Relaxed structures from a DFT study of the recoil ejection of F from the surface of Si0.5Ge0.5(100)-(2×1), with one H on each dimer atom, then modified (added HF: 0.8 per nm²)

They can include metastable forms, forms that only their symmetry keeps from distorting, and reference structures, such as a clean host or a free molecule. Many lattices were held, and may come from another functional. Learned potentials proposed many of the starting structures, and made any amorphous part.

A slab (1 F, 28 Ge, 25 H and 28 Si atoms), relaxed in r2SCAN with the first 32 atoms held:
82
Lattice="11.0667 0 0 0 11.0667 0 0 0 24.6" pbc="T T F"
H 3.598 0.842 2.015
H 9.121 0.841 2.006
H 4.704 1.916 2.021
H 10.257 1.954 2.036
H 0.807 3.582 2.037
H 6.372 3.599 2.017
H 1.93 4.685 2.029
H 7.483 4.721 2.046
H 9.133 6.326 2.044
H 3.584 6.371 2
H 4.724 7.489 2.036
H 10.237 7.505 2.044
H 0.831 9.102 2.049
H 6.342 9.119 2.042
H 1.928 10.234 2.017
H 7.467 10.225 2.018
Ge 2.767 0 2.959
Ge 8.3 0 2.959
Si 0 2.767 2.959
Ge 5.533 2.767 2.959
Ge 2.767 5.533 2.959
Si 8.3 5.533 2.959
Si 0 8.3 2.959
Si 5.533 8.3 2.959
Si 1.383 1.383 4.343
Ge 6.917 1.383 4.343
Si 4.15 4.15 4.343
Ge 9.683 4.15 4.343
Si 1.383 6.917 4.343
Si 6.917 6.917 4.343
Ge 4.15 9.683 4.343
Ge 9.683 9.683 4.343
Si 2.728 2.789 5.668
Si 0.052 5.525 5.701
Ge 5.532 5.536 5.722
Ge 2.757 8.276 5.745
Si 8.276 8.292 5.685
Si 5.534 11.05 5.718
Ge 11.062 0.051 5.765
Ge 8.332 2.744 5.786
Ge 4.094 1.362 7.029
Ge 9.692 6.92 7.029
Si 1.366 4.118 7.092
Si 6.937 4.17 7.063
Si 1.401 9.708 7.057
Ge 6.914 9.666 7.13
Si 9.712 1.407 7.234
Ge 4.162 6.917 7.23
Ge 5.532 2.779 8.37
Si 8.281 5.549 8.368
Ge 0.032 8.368 8.43
Si 2.733 11.012 8.425
Si 0.04 2.794 8.554
Ge 2.71 5.46 8.585
Si 5.57 8.32 8.612
Ge 8.308 11.063 8.613
Si 1.433 1.329 9.822
Si 6.987 6.846 9.843
Ge 6.822 1.445 9.944
Ge 4.219 4.083 9.948
Ge 9.629 4.239 9.863
Ge 1.314 6.947 9.943
Si 9.732 9.635 9.922
Si 4.127 9.742 9.851
Si 4.991 0.453 11.121
Si 6.065 5.085 11.106
Ge 8.791 7.783 11.136
Si 11.034 0.071 11.164
Ge 3.253 2.183 11.154
Ge 7.772 3.329 11.177
Si 10.526 6.049 11.153
Ge 2.913 8.233 11.253
H 3.94 7.226 11.817
F 10.025 1.129 11.877
H 0.685 10.484 12.285
H 5.343 0.048 12.511
H 5.727 5.492 12.499
H 2.251 8.935 12.45
H 2.831 2.528 12.599
H 8.155 3.014 12.636
H 10.859 5.655 12.551
H 8.361 8.153 12.571
